Relaxed structures from a DFT study of an O vacancy near the interface of amorphous Al2O3 on amorphous InGaZn4O7

They can include metastable forms and reference structures, such as a clean host or a free molecule. Learned potentials proposed many of the starting structures, and made any amorphous part.

A reaction's end (Al52Ga11H2In11O154Zn44), relaxed in HSE06:
274
Lattice="11 0 0 0 11 0 0 0 25.5228" pbc="T T T"
Al 3.598 1.352 0.008
O 5.529 3.861 0.138
Zn 3.549 4.402 0.068
H 4.6 6.818 0.065
Zn 0.546 1.388 0.181
O 8.52 7.752 0.196
Zn 4.952 9.108 0.275
Al 10.634 4.617 0.356
Zn 2.207 7.02 0.445
Zn 10.489 7.894 0.426
Ga 6.66 0.477 0.513
O 6.884 9.66 0.617
In 7.356 5.782 0.68
O 3.152 8.961 0.786
Zn 8.641 2.277 1.449
O 3.041 5.636 1.456
O 3.969 1.838 1.665
O 10.461 1.564 1.831
O 6.877 1.34 2.108
O 7.821 3.944 2.124
O 10.892 4.485 2.133
O 0.945 7.604 2.075
In 7.805 8.372 2.141
In 5.748 3.184 2.276
Zn 4.675 6.5 2.282
Zn 1.411 5.688 2.598
Zn 2.406 8.902 2.66
O 8.928 6.699 2.751
Zn 10.776 10.911 2.812
O 9.553 9.419 2.901
Ga 3.084 0.956 3.048
O 1.716 10.69 3.028
Zn 0.373 2.796 3.161
O 4.903 4.861 3.302
Zn 10.522 7.711 3.513
O 3.888 7.854 3.557
O 6.984 9.532 3.617
In 9.005 4.823 3.663
O 2.217 2.45 3.787
O 4.43 10.992 3.824
Zn 6.33 0.61 3.854
O 5.541 2.518 4.366
Zn 5.33 8.9 4.444
O 1.985 5.44 4.471
In 3.478 3.851 4.638
Ga 8.682 9.991 4.574
O 10.255 3.361 4.706
O 10.307 0.146 4.799
Zn 5.791 5.718 4.826
O 0.964 8.345 4.822
Zn 2.669 7.281 5.043
O 10.004 6.231 5.189
O 7.692 0.396 5.329
O 7.6 4.99 5.267
Zn 1.004 10.286 5.29
O 6.396 7.351 5.584
Zn 4.299 0.477 5.707
O 8.983 8.597 5.739
In 0.433 4.789 5.788
Zn 9.464 1.553 5.917
Ga 8.175 6.833 5.914
O 4.679 4.639 6.083
O 2.453 0.228 6.206
In 6.481 3.217 6.173
O 5.105 9.731 6.186
In 10.79 7.875 6.576
O 1.863 3.568 6.703
O 3.282 7.716 6.823
Zn 6.661 10.796 6.897
O 5.409 1.448 7.023
Zn 1.564 1.651 7.059
O 8.214 2.43 7.135
Zn 5.382 8.129 7.237
O 0.766 9.476 7.405
Zn 2.838 9.579 7.415
O 0.63 6.143 7.476
O 10.739 1.468 7.601
O 8.756 6.91 7.749
Zn 4.723 5.109 7.97
O 6.296 4.039 8.186
Zn 2.389 6.787 8.24
O 6.786 9.634 8.435
Zn 9.726 2.846 8.549
O 5.623 6.752 8.548
Zn 4.265 1.176 8.575
Ga 2.009 3.836 8.556
Zn 0.069 10.806 8.623
Zn 7.014 2.354 8.792
Zn 7.344 5.629 8.835
O 2.598 2.119 8.921
O 3.868 10.293 8.918
Zn 10.288 5.717 8.972
O 3.165 5.117 9.135
In 8.351 8.509 9.138
O 8.826 4.462 9.344
O 0.435 3.997 9.45
O 9.535 10.119 9.685
O 5.706 1.403 9.937
O 2.381 7.743 9.858
O 8.578 2.039 10.075
Zn 5.726 10.234 10.081
O 1.194 10.956 10.239
O 10.479 7.121 10.289
O 7.561 7.091 10.422
Zn 5.554 7.274 10.408
In 2.873 9.614 10.683
Ga 8.593 0.365 10.81
In 2.151 1.688 10.986
Ga 8.442 3.676 11.105
Ga 1.121 7.263 11.072
Zn 3.494 5.103 11.237
O 4.783 8.845 11.242
Ga 5.422 2.469 11.395
O 6.624 3.89 11.359
Zn 0.424 4.402 11.407
Zn 10.811 9.967 11.39
O 7.207 10.373 11.353
O 3.723 3.181 11.532
Zn 9.006 6.957 11.733
O 3.486 0.315 11.82
O 9.611 4.928 11.854
O 4.961 6.145 11.955
O 1.223 8.815 12.048
O 1.729 5.773 12.064
O 9.817 0.422 12.16
O 0.741 2.651 12.169
O 9.425 8.652 12.658
Zn 6.487 5.296 12.78
O 8.468 2.626 12.893
Zn 4.738 7.855 12.979
Zn 7.764 9.586 13.022
O 5.636 1.626 13.134
Ga 10.194 1.967 13.122
Al 4.118 0.543 13.419
O 8.007 6.24 13.621
Zn 0.042 8.585 13.693
Zn 9.673 5.291 13.804
O 3.02 7.543 13.896
Al 2.02 6.082 14.043
Ga 7.116 2.419 14.114
Zn 4.3 3.265 14.058
O 6.351 8.338 14.095
Zn 1.561 2.697 14.161
O 2.72 4.438 14.249
O 0.239 6.677 14.25
O 3.185 1.669 14.285
O 6.18 4.064 14.337
O 4.23 9.994 14.335
O 0.183 1.256 14.439
O 10.545 3.746 14.403
O 7.224 10.647 14.605
O 1.244 9.643 14.848
Al 7.564 7.321 14.973
Al 2.861 8.935 14.951
Al 5.798 9.771 15.234
Al 0.363 0.008 15.571
O 7.793 1.894 15.773
O 9.021 7.835 15.86
Al 8.124 0.188 15.985
Al 5.886 4.779 16.05
O 4.338 5.69 16.016
O 1.838 6.029 16.015
O 9.71 10.429 15.971
Al 10.755 3.788 16.118
Al 0.2 6.718 16.071
O 4.577 3.248 16.158
Al 2.967 4.431 16.155
O 6.797 6.381 16.223
O 1.486 3.268 16.271
O 5.327 0.176 16.538
O 10.104 5.434 16.597
O 3.171 8.433 16.6
O 6.345 8.905 16.684
O 7.386 4.168 16.973
Al 9.718 8.97 16.975
O 0.896 0.55 17.074
Al 4.826 1.786 17.107
O 0.321 8.204 17.072
O 9.837 2.893 17.251
Al 3.469 6.5 17.39
Al 1.602 2.013 17.54
Al 7.95 2.55 17.521
Al 8.536 5.38 17.537
O 7.724 0.01 17.727
Al 6.396 7.461 17.777
Al 1.909 8.67 17.833
O 3.27 1.541 17.94
O 3.054 4.731 17.94
Al 6.065 10.248 17.949
O 6.152 2.348 18.203
O 4.987 6.584 18.424
O 7.752 6.603 18.561
O 2.385 7.204 18.622
O 9.475 9.444 18.675
O 1.073 2.951 18.934
O 2.196 10.047 18.852
O 8.774 1.904 19.083
Al 10.177 3.087 19.103
O 9.146 4.588 19.096
O 5.969 8.835 19.058
Al 8.93 0.146 19.233
O 5.069 0.141 19.29
Al 3.307 0.353 19.252
Al 2.479 4.197 19.491
Al 5.707 3.11 19.709
O 6.418 4.7 20.047
O 3.912 3.106 20.103
O 1.103 5.306 20.077
Al 8.156 5.639 20.145
Al 5.159 5.942 20.053
Al 9.986 8.528 20.077
O 0.71 8.425 20.166
O 10.667 0.26 20.272
Al 1.997 6.969 20.328
Al 1.172 10.154 20.438
O 9.301 7.021 20.46
Al 5.021 8.653 20.538
O 3.542 5.582 20.62
O 7.75 10.816 20.557
O 2.448 0.424 20.809
Al 6.095 0.352 20.798
O 10.5 3.037 20.942
O 3.297 8.347 20.958
O 5.874 2.062 21.126
O 5.849 7.171 21.147
Al 0.528 4.374 21.428
O 5.292 10.007 21.616
Al 10.726 1.44 21.67
O 9.507 9.203 21.665
Al 4.235 2.621 21.833
O 2.151 3.78 22.035
O 8.373 5.539 22.012
O 1.814 6.661 22.136
Al 9.027 7.282 22.189
Al 8.376 10.491 22.235
O 0.933 10.083 22.383
O 9.228 1.114 22.539
Al 3.252 5.33 22.48
Al 2.322 0.336 22.606
Al 2.951 8.08 22.726
O 3.949 1.157 22.802
O 4.683 4.067 22.794
O 1.048 1.643 22.925
O 6.816 0.343 23.003
O 10.762 4.827 22.976
Al 5.973 7.209 23.017
O 7.628 7.91 23
O 4.202 6.833 23.076
O 10.429 7.495 23.273
Al 5.061 10.59 23.323
O 7.552 3.369 23.405
Al 8.923 4.612 23.374
Al 10.573 9.313 23.368
O 3.255 9.841 23.462
Al 7.9 1.655 23.563
Al 0.824 6.365 23.67
Al 1.617 3.303 23.773
O 8.905 9.934 23.909
Al 6.018 4.192 23.962
O 5.752 8.879 24.04
O 2.273 5.107 24.075
O 6.502 5.856 24.122
O 1.961 7.862 24.239
Al 7.655 8.85 24.549
O 2.989 2.763 24.772
H 4.355 6.82 24.861
Al 2.063 9.583 24.975
O 5.022 0.335 25.106
O 0.351 3.206 25.09
O 0.258 9.52 25.069
O 9.009 4.792 25.158
O 8.021 1.446 25.286
O 2.136 0.352 25.389
O 0.329 6.161 25.426

A reaction's end (Al52Ga11H2In11O154Zn44), relaxed in HSE06:
274
Lattice="11 0 0 0 11 0 0 0 25.5228" pbc="T T T"
Al 3.614 1.347 0.002
Zn 3.583 4.402 0.02
O 5.542 3.809 0.111
Zn 0.555 1.349 0.19
O 8.519 7.7 0.186
Al 10.727 4.577 0.327
Zn 2.215 7.043 0.372
Zn 10.522 7.889 0.431
Zn 4.961 8.877 0.355
Ga 6.652 0.483 0.499
In 7.612 5.687 0.534
O 7.028 9.708 0.578
O 3.068 8.936 0.745
O 3.021 5.657 1.376
Zn 8.665 2.217 1.462
H 5.385 7.832 1.581
O 3.959 1.862 1.655
O 10.489 1.568 1.836
H 6.507 6.15 1.757
O 6.858 1.354 2.094
O 7.914 3.894 2.114
O 10.922 4.494 2.105
O 0.896 7.616 2.078
In 7.889 8.472 2.102
In 5.794 3.255 2.23
Zn 4.438 6.63 2.322
Zn 1.392 5.732 2.575
Zn 2.351 8.941 2.628
O 8.914 6.752 2.76
O 9.573 9.474 2.926
Zn 10.801 10.951 2.866
Ga 3.088 0.991 3.039
O 1.726 10.731 3.009
Zn 0.382 2.825 3.155
O 4.889 4.964 3.237
Zn 10.501 7.734 3.549
O 6.974 9.522 3.597
In 8.998 4.851 3.656
O 3.761 7.94 3.656
O 4.431 0.044 3.847
Zn 6.305 0.679 3.847
O 2.221 2.479 3.793
O 5.543 2.617 4.312
O 1.974 5.464 4.448
Zn 5.295 8.953 4.418
In 3.501 3.892 4.578
Ga 8.646 10.019 4.577
O 10.252 3.383 4.694
O 10.282 0.173 4.833
Zn 5.775 5.751 4.79
O 0.893 8.364 4.873
Zn 2.592 7.321 5.099
O 7.578 5.02 5.246
O 9.982 6.235 5.194
O 7.654 0.429 5.307
Zn 0.931 10.282 5.387
O 6.362 7.373 5.571
Zn 4.246 0.46 5.732
O 8.947 8.615 5.728
In 0.431 4.806 5.778
Zn 9.446 1.593 5.915
Ga 8.139 6.858 5.898
O 4.663 4.676 6.059
O 2.41 0.22 6.246
In 6.459 3.25 6.16
O 5.103 9.746 6.186
In 10.722 7.872 6.624
O 1.84 3.59 6.718
O 3.248 7.743 6.865
Zn 6.639 10.825 6.89
O 5.373 1.48 6.994
Zn 1.546 1.679 7.064
O 8.191 2.456 7.125
Zn 5.337 8.134 7.214
O 0.712 9.48 7.441
O 0.612 6.146 7.486
Zn 2.783 9.588 7.474
O 10.72 1.488 7.61
O 8.751 6.948 7.737
Zn 4.706 5.138 7.95
O 6.278 4.065 8.172
Zn 2.358 6.79 8.265
O 6.782 9.692 8.444
O 5.618 6.776 8.537
Zn 4.256 1.197 8.568
Zn 9.714 2.864 8.552
Ga 1.996 3.851 8.565
Zn 0.043 10.837 8.647
Zn 7.004 2.384 8.787
Zn 7.333 5.648 8.832
O 2.588 2.135 8.927
O 3.852 10.316 8.933
Zn 10.287 5.718 8.995
O 3.161 5.127 9.137
In 8.323 8.538 9.136
O 8.811 4.478 9.338
O 0.426 4.006 9.467
O 9.52 10.132 9.705
O 5.698 1.424 9.926
O 2.377 7.755 9.876
O 8.566 2.052 10.073
Zn 5.714 10.258 10.087
O 10.479 7.127 10.3
O 1.186 10.966 10.251
O 7.554 7.107 10.414
Zn 5.543 7.288 10.401
In 2.866 9.625 10.703
Ga 8.58 0.384 10.824
In 2.151 1.696 10.988
Ga 8.436 3.684 11.107
Ga 1.117 7.272 11.089
Zn 3.494 5.108 11.238
O 4.781 8.856 11.245
Ga 5.42 2.476 11.395
O 6.619 3.899 11.354
Zn 0.426 4.405 11.422
Zn 10.798 9.976 11.404
O 7.19 10.398 11.368
O 3.722 3.187 11.538
Zn 8.998 6.968 11.732
O 3.488 0.325 11.827
O 9.608 4.933 11.851
O 4.963 6.153 11.948
O 1.731 5.776 12.068
O 1.214 8.827 12.061
O 9.811 0.441 12.166
O 0.747 2.656 12.179
O 9.416 8.663 12.66
Zn 6.483 5.301 12.779
O 8.464 2.634 12.89
Zn 4.739 7.857 12.98
Zn 7.752 9.589 13.025
O 5.64 1.629 13.132
Ga 10.194 1.982 13.134
Al 4.127 0.54 13.425
O 8.006 6.244 13.613
Zn 0.03 8.586 13.703
Zn 9.67 5.291 13.802
O 3.018 7.541 13.889
Al 2.02 6.077 14.04
Ga 7.119 2.419 14.115
Zn 4.308 3.263 14.057
O 6.347 8.331 14.102
Zn 1.575 2.682 14.16
O 2.727 4.433 14.241
O 0.235 6.674 14.242
O 3.199 1.663 14.301
O 6.186 4.065 14.334
O 4.231 9.99 14.338
O 0.19 1.252 14.438
O 10.536 3.738 14.396
O 7.217 10.638 14.613
Al 2.861 8.929 14.949
O 1.244 9.636 14.853
Al 7.566 7.317 14.973
Al 5.793 9.762 15.249
Al 0.365 0.004 15.572
O 7.797 1.884 15.77
O 9.028 7.829 15.852
Al 8.125 0.177 15.987
O 4.346 5.688 16.006
O 1.835 6.017 15.999
O 9.713 10.421 15.969
Al 10.761 3.776 16.11
Al 2.97 4.43 16.144
Al 5.891 4.771 16.05
Al 0.199 6.708 16.063
O 4.59 3.243 16.158
O 6.811 6.369 16.224
O 1.493 3.259 16.263
O 5.329 0.16 16.552
O 10.106 5.422 16.586
O 3.18 8.42 16.593
O 6.348 8.892 16.694
O 7.391 4.153 16.97
Al 9.724 8.961 16.973
O 0.9 0.543 17.074
Al 4.835 1.778 17.105
O 0.325 8.19 17.069
O 9.845 2.878 17.242
Al 3.492 6.492 17.391
Al 1.615 2.002 17.533
Al 7.957 2.537 17.519
Al 8.542 5.366 17.528
O 7.729 10.996 17.727
Al 6.41 7.449 17.784
Al 1.916 8.653 17.826
O 3.281 1.525 17.936
O 3.067 4.725 17.925
Al 6.073 10.234 17.967
O 6.164 2.329 18.201
O 5.006 6.565 18.427
O 7.767 6.588 18.557
O 2.401 7.192 18.615
O 9.477 9.425 18.672
O 2.199 10.031 18.842
O 1.087 2.938 18.928
O 8.784 1.891 19.077
Al 10.188 3.069 19.092
O 9.16 4.572 19.085
O 5.988 8.814 19.073
Al 8.931 0.132 19.233
Al 3.314 0.333 19.245
O 5.073 0.115 19.313
Al 2.509 4.185 19.476
Al 5.728 3.09 19.711
O 6.44 4.684 20.041
O 3.933 3.097 20.082
O 1.131 5.284 20.058
Al 8.169 5.618 20.133
Al 5.181 5.926 20.061
Al 9.992 8.503 20.069
O 0.718 8.405 20.16
O 10.665 0.24 20.261
Al 2.018 6.952 20.32
Al 1.173 10.138 20.426
O 9.302 7.001 20.458
O 3.563 5.57 20.617
Al 5.041 8.632 20.555
O 7.748 10.81 20.556
Al 6.092 0.336 20.835
O 2.445 0.408 20.794
O 10.512 3.016 20.934
O 3.312 8.326 20.957
O 5.881 2.053 21.132
O 5.847 7.145 21.178
Al 0.58 4.332 21.398
O 9.501 9.181 21.649
O 5.311 9.971 21.649
Al 10.737 1.414 21.66
Al 4.225 2.621 21.825
O 2.204 3.742 22.013
O 8.377 5.519 22.003
O 1.831 6.63 22.116
Al 9.006 7.27 22.184
Al 8.385 10.479 22.226
O 0.926 10.08 22.372
O 9.237 1.104 22.532
Al 3.277 5.328 22.483
Al 2.336 0.322 22.59
Al 2.969 8.06 22.724
O 3.958 1.14 22.776
O 4.708 4.069 22.777
O 1.063 1.632 22.902
O 10.805 4.789 22.934
O 6.825 0.321 23.004
O 7.613 7.893 23.016
O 4.196 6.818 23.141
Al 5.951 7.196 23.07
Al 8.993 4.532 23.283
O 10.417 7.468 23.255
O 7.572 3.354 23.378
Al 10.578 9.288 23.35
O 3.256 9.828 23.447
Al 5.058 10.56 23.359
Al 7.907 1.636 23.561
Al 0.824 6.351 23.634
Al 1.655 3.268 23.75
Al 6.036 4.174 23.948
O 8.923 9.915 23.888
O 2.272 5.083 24.055
O 5.741 8.849 24.103
O 6.499 5.842 24.169
O 1.913 7.871 24.181
Al 7.665 8.858 24.55
O 3.04 2.753 24.73
Al 2.047 9.591 24.938
O 5.028 0.332 25.104
O 0.416 3.164 25.081
O 9.123 4.702 25.067
O 0.243 9.52 25.059
O 8.028 1.455 25.281
O 2.146 0.354 25.353
O 0.343 6.154 25.401
